Relaxed surfaces of YTlSe2 (R-3m)

Miller indices refer to the conventional cell with roughly a = 4.1 Å, c = 23.0 Å. A slab's termination, or an adsorbate's site, needn't be the most stable one. Unless it was free, the lattice is the bulk crystal's, which may come from another functional.

A (10-14) slab (10 Se, 5 Tl and 5 Y atoms), relaxed in r2SCAN+rVV10:
20
Lattice="4.0846 0 0 0 8.957 0 0 0 27.6614" pbc="T T F"
Tl 2.042 2.556 7.631
Se 0 5.063 7.593
Se 0 8.93 7.844
Y 2.042 6.944 7.952
Y 0 0.089 10.715
Se 2.042 7.038 10.682
Tl 0 4.548 10.759
Se 2.042 2.049 10.903
Se 0 8.866 13.575
Y 2.042 1.863 13.831
Tl 2.042 6.341 13.831
Se 0 3.816 14.087
Se 2.042 1.677 16.758
Y 0 3.637 16.946
Tl 0 8.134 16.902
Se 2.042 5.645 16.98
Y 2.042 5.739 19.71
Se 0 3.752 19.818
Tl 2.042 1.17 20.031
Se 0 7.62 20.068

A (10-14) slab (14 Se, 7 Tl and 7 Y atoms), relaxed in r2SCAN+rVV10 with the first 10 atoms held:
28
Lattice="4.0846 0 0 0 8.957 0 0 0 33.6758" pbc="T T F"
Y 2.042 1.863 13.831
Tl 2.042 6.341 13.831
Se 0 3.833 13.997
Se 2.042 1.755 16.672
Y 0 3.725 16.838
Tl 0 8.204 16.838
Se 2.042 5.696 17.004
Se 0 3.617 19.679
Tl 2.042 1.109 19.845
Y 2.042 5.588 19.845
Se 0 5.054 7.53
Tl 2.042 2.538 7.615
Se 0 8.912 7.844
Y 2.042 6.924 7.932
Y 0 0.048 10.71
Tl 0 4.501 10.699
Se 2.042 6.992 10.669
Se 2.042 2.001 10.888
Se 0 8.857 13.59
Se 0 7.551 20.086
Se 2.042 5.45 22.788
Se 2.042 0.459 23.007
Tl 0 2.95 22.977
Y 0 7.403 22.965
Y 2.042 0.526 25.744
Se 0 7.495 25.832
Se 0 2.397 26.146
Tl 2.042 4.912 26.061
